Relaxed surfaces of CdAs2 (Pna21)

Miller indices refer to the conventional cell with roughly a = 10.3 Å, b = 5.7 Å, c = 5.5 Å. A slab's termination, or an adsorbate's site, needn't be the most stable one. Unless it was free, the lattice is the bulk crystal's, which may come from another functional.

A (100) slab (16 As and 8 Cd atoms), relaxed in r2SCAN:
24
Lattice="5.5802 0 0 0 5.7063 0 0 0 33.0357" pbc="T T F"
As 2.145 5.482 7.217
Cd 3.951 3.627 7.659
As 3.303 1.292 8.684
As 0.631 4.346 8.806
As 5.102 0.345 10.087
Cd 1.41 2.205 10.319
Cd 4.218 5.058 12.367
As 2.309 3.206 12.595
As 3.345 1.446 13.864
As 0.558 4.199 13.996
As 5.095 2.444 15.264
Cd 1.418 0.59 15.49
Cd 4.208 3.443 17.546
As 2.305 5.297 17.771
As 3.348 1.346 19.04
As 0.555 4.299 19.172
As 5.1 0.353 20.441
Cd 1.428 2.204 20.669
Cd 4.2 5.058 22.716
As 2.312 3.198 22.949
As 3.421 1.493 24.23
As 0.513 4.145 24.352
Cd 1.161 0.773 25.377
As 4.935 2.629 25.819

A (110) slab (24 As and 12 Cd atoms), relaxed in r2SCAN:
36
Lattice="5.5802 0 0 0 11.8235 0 0 0 28.9471" pbc="T T F"
As 0.237 4.114 8.125
As 3.453 9.861 8.059
Cd 1.362 1.842 8.241
As 2.329 5.444 8.31
Cd 1.661 7.953 8.683
As 2.436 11.634 9.311
As 5.067 9.076 9.771
As 4.989 3.62 10.376
As 3.179 5.281 10.563
Cd 4.276 1.098 10.779
As 0.542 10.998 10.76
Cd 4.153 7.532 11.734
Cd 1.31 4.248 12.134
As 3.3 0.731 13.265
As 0.493 6.56 13.306
Cd 1.349 10.726 13.333
As 2.256 8.259 13.484
As 2.253 2.73 14.103
As 5.043 0.024 14.844
As 5.046 6.319 15.463
Cd 4.139 3.851 15.614
As 3.283 8.018 15.641
As 0.51 2.023 15.682
Cd 4.101 10.329 16.813
Cd 1.363 7.046 17.213
Cd 1.486 1.656 18.168
As 3.332 3.579 18.187
As 0.389 9.297 18.384
As 2.199 10.958 18.571
As 2.277 5.501 19.176
As 5.226 2.944 19.636
Cd 4.451 6.624 20.264
As 5.119 9.134 20.637
Cd 4.152 0.912 20.706
As 3.027 10.463 20.822
As 0.663 4.716 20.888

A (111) slab (24 As and 12 Cd atoms), relaxed in r2SCAN with the first 12 atoms held:
36
Lattice="7.9812 0 0 3.9015 11.0973 0 0 0 23.8939" pbc="T T F"
Cd 8.432 8.239 10.913
As 6.47 6.444 11.054
As 2.551 6.536 11.165
As 6.03 2.19 11.58
Cd 3.373 2.38 11.718
Cd 4.442 10.156 11.652
As 4.532 7.549 12.074
Cd 7.364 4.297 12.457
As 2.04 4.531 12.482
As 2.64 0.153 12.981
As 6.559 0.295 12.961
As 8.523 9.889 12.976
As 10.247 7.765 7.057
As 6.54 7.775 7.228
As 2.094 3.507 7.589
Cd 4.353 9.118 7.836
As 8.47 8.749 8.318
Cd 7.701 4.085 8.411
Cd 4.496 0.231 8.528
Cd 3.128 5.721 8.66
As 5.9 5.948 8.741
As 6.598 1.696 9.221
As 2.467 1.784 9.197
As 0.543 0.256 9.266
Cd 4.621 6.587 14.608
As 2.533 4.963 14.815
As 6.738 4.984 14.934
As 2.109 0.805 15.287
Cd 8.458 8.55 15.337
Cd 7.369 1.237 15.456
Cd 3.901 2.667 15.726
As 8.66 5.966 16.016
As 10.636 9.863 16.337
As 4.547 8.654 16.368
As 6.236 3.302 16.605
As 6.53 9.968 16.632

A (201) slab (24 As and 12 Cd atoms), relaxed in r2SCAN with the first 12 atoms held:
36
Lattice="5.7063 0 0 0 15.2246 0 0 0 23.7769" pbc="T T F"
As 4.33 0.228 10.985
As 4.23 7.84 10.985
As 0.379 1.854 11.212
As 3.232 5.605 11.152
As 2.474 9.467 11.212
As 5.327 13.218 11.152
Cd 5.089 4.058 12.279
Cd 3.47 11.67 12.279
Cd 2.236 0.615 12.671
Cd 0.617 8.227 12.671
As 1.477 5.709 12.791
As 1.376 13.322 12.791
As 5.46 2.076 7.249
As 4.342 4.224 7.249
As 3.099 9.688 7.249
As 4.217 11.836 7.249
As 0.118 5.858 7.738
As 2.735 13.47 7.738
Cd 3.626 0.621 8.44
Cd 4.933 8.233 8.44
Cd 2.094 4.678 8.947
Cd 0.759 12.29 8.947
As 1.419 2.124 8.978
As 1.434 9.736 8.978
As 4.187 3.72 14.755
As 4.372 11.332 14.755
As 3.226 1.458 14.969
As 2.474 5.393 15.026
As 5.333 9.07 14.969
As 0.379 13.005 15.026
Cd 5.516 0.35 15.718
Cd 3.043 7.963 15.718
Cd 0.753 3.66 16.119
Cd 2.1 11.272 16.119
As 1.823 1.458 16.975
As 1.03 9.071 16.975
